Relaxed crystal structures

Sc3Cu (Pnma), relaxed in r2SCAN:
{"group": "Pnma", "cell": {"a": 6.253, "b": 8.831, "c": 6.062}, "sites": [["Sc", "4c", 0.0163, 0.25, 0.1123], ["Sc", "8d", 0.2118, 0.0566, 0.7089], ["Cu", "4c", 0.4441, 0.25, 0.9736]]}

Nd3Cu2Ga3 (Cmcm), relaxed in r2SCAN:
{"group": "Cmcm", "cell": {"a": 4.447, "b": 10.433, "c": 14.986}, "sites": [["Nd", "4c", 0, 0.1108, 0.25], ["Nd", "8f", 0, 0.3909, 0.1058], ["Cu", "8f", 0, 0.3086, 0.5993], ["Ga", "4c", 0, 0.8162, 0.25], ["Ga", "8f", 0, 0.1093, 0.0405]]}

CaCuIn4 (Cmcm), relaxed in r2SCAN:
{"group": "Cmcm", "cell": {"a": 4.457, "b": 16.739, "c": 7.437}, "sites": [["Ca", "4c", 0, 0.3764, 0.25], ["Cu", "4c", 0, 0.7272, 0.25], ["In", "4a", 0, 0, 0], ["In", "4c", 0, 0.569, 0.25], ["In", "8f", 0, 0.1848, 0.0486]]}

Pr3Cu2Al3 (Cmcm), relaxed in r2SCAN:
{"group": "Cmcm", "cell": {"a": 4.585, "b": 10.381, "c": 15.143}, "sites": [["Pr", "4c", 0, 0.0974, 0.25], ["Pr", "8f", 0, 0.4043, 0.1115], ["Cu", "8f", 0, 0.3004, 0.5957], ["Al", "4c", 0, 0.7958, 0.25], ["Al", "8f", 0, 0.1221, 0.0337]]}

Y3Cu2Ga3 (Cmcm), relaxed in r2SCAN:
{"group": "Cmcm", "cell": {"a": 4.3, "b": 10.325, "c": 14.449}, "sites": [["Y", "4c", 0, 0.1266, 0.25], ["Y", "8f", 0, 0.4024, 0.1067], ["Cu", "8f", 0, 0.3013, 0.6004], ["Ga", "4c", 0, 0.8331, 0.25], ["Ga", "8f", 0, 0.1154, 0.0395]]}

LaCu2Al5 (Immm), relaxed in r2SCAN:
{"group": "Immm", "cell": {"a": 4.039, "b": 7.147, "c": 9.715}, "sites": [["La", "2a", 0, 0, 0], ["Cu", "4j", 0.5, 0, 0.2558], ["Al", "2d", 0.5, 0, 0.5], ["Al", "8l", 0, 0.1871, 0.3469]]}

ZrCu (P21/m), relaxed in r2SCAN:
{"group": "P2_1/m", "cell": {"a": 3.282, "b": 4.125, "c": 5.289, "beta": 103.26}, "sites": [["Zr", "2e", 0.1378, 0.25, 0.298], ["Cu", "2e", 0.4366, 0.25, 0.8559]]}

RbCuIn6 (P4/mmm), relaxed in r2SCAN:
{"group": "P4/mmm", "cell": {"a": 4.855, "c": 9.164}, "sites": [["Rb", "1a", 0, 0, 0], ["Cu", "1b", 0, 0, 0.5], ["In", "2h", 0.5, 0.5, 0.1576], ["In", "4i", 0, 0.5, 0.3403]]}

Rb2In3 (I4/mmm), relaxed in r2SCAN:
{"group": "I4/mmm", "cell": {"a": 6.914, "c": 15.942}, "sites": [["Rb", "4d", 0, 0.5, 0.25], ["Rb", "4e", 0, 0, 0.3905], ["In", "8i", 0.2956, 0, 0], ["In", "4e", 0, 0, 0.1467]]}

Sc12Cu5Sn (Immm), relaxed in r2SCAN:
{"group": "Immm", "cell": {"a": 8.874, "b": 8.925, "c": 9.344}, "sites": [["Sc", "8l", 0, 0.2933, 0.3182], ["Sc", "8m", 0.1998, 0, 0.2237], ["Sc", "8n", 0.1807, 0.2821, 0], ["Cu", "2a", 0, 0, 0], ["Cu", "4e", 0.3626, 0, 0], ["Cu", "4j", 0.5, 0, 0.3717], ["Sn", "2c", 0.5, 0.5, 0]]}
